Relaxed structures from a DFT study of F2 adsorbed on bare α-Al2O3(0001)

They can include metastable forms and reference structures, such as a clean host or a free molecule. Learned potentials proposed many of the starting structures, and made any amorphous part.

A slab (Al56F2O84), relaxed in r2SCAN+rVV10 with the first 35 atoms held:
142
Lattice="12.5758 0 0 -6.2879 10.891 0 0 0 24" pbc="T T F"
Al 0.001 0 5
Al 8.085 1.556 5
Al 3.594 3.112 5
Al -0.897 4.668 5
Al 7.187 6.224 5
Al 2.696 7.78 5
Al -1.796 9.335 5
O 11.002 0.59 5.137
O 1.299 1.069 5.137
O 3.871 1.453 5.137
O 6.511 2.146 5.137
O 9.383 2.625 5.137
O -0.621 3.009 5.137
O 2.019 3.702 5.137
O 4.892 4.181 5.137
O 7.464 4.565 5.137
O -2.472 5.258 5.137
O 0.401 5.737 5.137
O 2.972 6.121 5.137
O 5.612 6.814 5.137
O -4.091 7.293 5.137
O -1.519 7.677 5.137
O 1.121 8.369 5.137
O 3.994 8.848 5.137
O 6.565 9.233 5.137
O -3.37 9.925 5.137
O -0.498 10.404 5.137
O 2.074 10.789 5.137
Al 5.391 1.038 6.002
Al 0.899 2.594 6.002
Al 8.984 4.149 6.002
Al 4.492 5.705 6.002
Al 0.001 7.261 6.002
Al -4.49 8.817 6.002
Al 3.594 10.373 6.002
Al 2.696 0.517 6.286
Al 10.781 2.075 6.282
Al 6.289 3.629 6.284
Al 1.796 5.185 6.284
Al -2.692 6.744 6.285
Al 5.392 8.3 6.282
Al 0.897 9.855 6.281
O 4.283 0.065 7.272
O 6.794 0.564 7.279
O 9.592 0.937 7.279
O -0.216 1.617 7.279
O 2.302 2.115 7.281
O 5.105 2.493 7.282
O 7.872 3.178 7.281
O 10.386 3.673 7.283
O 0.613 4.043 7.282
O 3.382 4.729 7.282
O 5.893 5.233 7.288
O 8.7 5.605 7.285
O -1.111 6.281 7.281
O 1.401 6.781 7.278
O 4.207 7.156 7.287
O 6.972 7.839 7.283
O -3.092 8.331 7.286
O -0.287 8.711 7.278
O 2.475 9.4 7.272
O 4.993 9.897 7.276
O -4.781 10.265 7.282
Al 12.574 0.001 8.173
Al 8.082 1.561 8.177
Al 3.595 3.108 8.177
Al -0.893 4.665 8.18
Al 7.194 6.228 8.158
Al 2.684 7.781 8.162
Al -1.796 9.337 8.169
Al 5.394 1.034 8.585
Al 0.902 2.585 8.587
Al 8.997 4.146 8.589
Al 4.49 5.702 8.583
Al -0.005 7.256 8.588
Al -4.477 8.823 8.62
Al 3.584 10.39 8.571
O 3.786 8.759 9.439
O -3.165 9.824 9.441
O 8.371 0.106 9.473
O 11.178 0.461 9.476
O 1.115 0.958 9.466
O 3.888 1.659 9.477
O 6.689 2.035 9.476
O 9.206 2.525 9.479
O -0.607 3.208 9.477
O 2.2 3.584 9.475
O 4.715 4.093 9.483
O 7.474 4.768 9.465
O -2.297 5.146 9.488
O 0.22 5.636 9.479
O 2.982 6.324 9.473
O 5.804 6.721 9.501
O 8.272 7.2 9.52
O -1.508 7.876 9.472
O 1.296 8.251 9.472
O 6.561 9.413 9.469
O -0.671 10.31 9.474
Al 5.325 8.334 10.357
Al 2.697 0.491 10.466
Al 10.796 2.055 10.475
Al 6.293 3.618 10.474
Al 1.797 5.174 10.476
Al -2.692 6.764 10.512
Al 0.901 9.853 10.472
Al 7.233 6.173 10.718
Al 2.685 7.77 10.746
Al -1.797 9.326 10.739
Al 8.095 1.55 10.758
Al 3.594 3.1 10.759
Al -0.895 4.662 10.76
Al -6.248 10.849 10.766
O 6.97 0.447 11.622
O 9.615 1.126 11.623
O -0.386 1.491 11.62
O 2.476 1.99 11.617
O 5.121 2.691 11.623
O 7.696 3.08 11.62
O -2.002 3.542 11.63
O 0.629 4.232 11.619
O 3.202 4.633 11.622
O 6.085 5.135 11.609
O 8.716 5.789 11.635
O -1.287 6.184 11.635
O 1.581 6.666 11.627
O 4.251 7.364 11.556
O -2.916 8.239 11.597
O -0.266 8.915 11.61
O 2.314 9.299 11.611
O 5.179 9.738 11.597
O -4.734 10.427 11.576
O -2.19 10.845 11.628
Al 4.5 5.702 11.75
Al 5.392 1.029 11.784
Al 0.901 2.571 11.786
Al 9.004 4.133 11.802
Al 0.004 7.26 11.793
O 6.941 7.794 11.768
Al 3.615 10.362 11.781
Al -4.24 8.996 12.388
F 6.376 7.418 13.05
F -4.247 9.013 14.038

A slab (Al56F2O84, net moment 2 μB), relaxed in r2SCAN+rVV10 with the first 35 atoms held:
142
Lattice="12.5758 0 0 -6.2879 10.891 0 0 0 24" pbc="T T F"
Al 0.001 0 5
Al 8.085 1.556 5
Al 3.594 3.112 5
Al -0.897 4.668 5
Al 7.187 6.224 5
Al 2.696 7.78 5
Al -1.796 9.335 5
O 11.002 0.59 5.137
O 1.299 1.069 5.137
O 3.871 1.453 5.137
O 6.511 2.146 5.137
O 9.383 2.625 5.137
O -0.621 3.009 5.137
O 2.019 3.702 5.137
O 4.892 4.181 5.137
O 7.464 4.565 5.137
O -2.472 5.258 5.137
O 0.401 5.737 5.137
O 2.972 6.121 5.137
O 5.612 6.814 5.137
O -4.091 7.293 5.137
O -1.519 7.677 5.137
O 1.121 8.369 5.137
O 3.994 8.848 5.137
O 6.565 9.233 5.137
O -3.37 9.925 5.137
O -0.498 10.404 5.137
O 2.074 10.789 5.137
Al 5.391 1.038 6.002
Al 0.899 2.594 6.002
Al 8.984 4.149 6.002
Al 4.492 5.705 6.002
Al 0.001 7.261 6.002
Al -4.49 8.817 6.002
Al 3.594 10.373 6.002
Al 2.693 0.518 6.286
Al 10.782 2.076 6.285
Al 6.288 3.633 6.28
Al 1.799 5.188 6.285
Al -2.694 6.743 6.281
Al 5.391 8.3 6.285
Al 0.901 9.85 6.281
O 4.275 0.057 7.289
O 6.784 0.554 7.274
O 9.588 0.947 7.291
O -0.213 1.619 7.285
O 2.302 2.116 7.285
O 5.1 2.485 7.283
O 7.869 3.172 7.277
O 10.383 3.664 7.289
O 0.615 4.045 7.285
O 3.376 4.732 7.281
O 5.888 5.23 7.27
O 8.699 5.598 7.263
O -1.104 6.286 7.275
O 1.407 6.788 7.283
O 4.203 7.161 7.279
O 6.966 7.846 7.272
O -3.087 8.339 7.274
O -0.28 8.713 7.277
O 2.481 9.404 7.283
O 4.99 9.908 7.279
O -4.772 10.271 7.287
Al 0.002 0.004 8.184
Al 8.061 1.552 8.15
Al 3.59 3.115 8.175
Al -0.89 4.669 8.177
Al 7.184 6.227 8.161
Al 2.702 7.787 8.181
Al -1.79 9.319 8.16
Al 5.38 1.031 8.588
Al 0.9 2.592 8.599
Al 8.988 4.18 8.592
Al 4.492 5.717 8.584
Al 0.013 7.258 8.585
Al -4.508 8.81 8.61
Al 3.607 10.376 8.598
O 7.463 4.786 9.422
O -2.271 5.159 9.436
O 8.303 7.171 9.418
O 6.555 9.457 9.449
O 8.37 0.106 9.472
O 11.172 0.498 9.493
O 1.125 0.977 9.49
O 3.886 1.653 9.498
O 6.696 2.028 9.458
O 9.186 2.546 9.492
O -0.61 3.219 9.487
O 2.202 3.588 9.488
O 4.712 4.082 9.459
O 0.226 5.647 9.485
O 2.985 6.331 9.478
O 5.787 6.702 9.471
O -1.504 7.89 9.462
O 1.299 8.259 9.485
O 3.816 8.755 9.482
O -3.181 9.801 9.474
O -0.671 10.309 9.482
Al 6.308 3.662 10.382
Al -2.714 6.726 10.401
Al 2.683 0.501 10.524
Al 10.798 2.098 10.534
Al 1.809 5.189 10.483
Al 5.434 8.299 10.484
Al 0.909 9.843 10.477
Al 8.106 1.509 10.732
Al -1.781 9.347 10.74
Al 3.621 3.11 10.76
Al -0.917 4.683 10.76
Al 7.226 6.244 10.751
Al 2.725 7.778 10.762
Al -6.264 10.876 10.768
O 7.829 3.158 11.454
O -3.032 8.267 11.499
O 6.978 0.463 11.634
O 9.611 1.133 11.63
O -0.374 1.529 11.644
O 2.494 2.013 11.648
O 5.191 2.702 11.601
O -2.049 3.596 11.61
O 0.619 4.263 11.629
O 3.232 4.639 11.621
O 6.108 5.1 11.595
O 8.751 5.781 11.558
O -1.313 6.244 11.605
O 1.593 6.676 11.63
O 4.244 7.356 11.628
O 6.839 7.774 11.579
O -0.284 8.919 11.631
O 2.307 9.308 11.625
O 5.181 9.782 11.635
O -4.753 10.424 11.602
O -2.181 10.855 11.631
Al 5.398 1.035 11.798
Al 0.917 2.608 11.82
Al 4.539 5.703 11.806
Al 0.02 7.264 11.794
Al 3.612 10.368 11.823
Al 9.05 4.222 12.299
Al -4.555 8.83 12.308
F 8.837 4.085 13.928
F -4.402 8.783 13.953
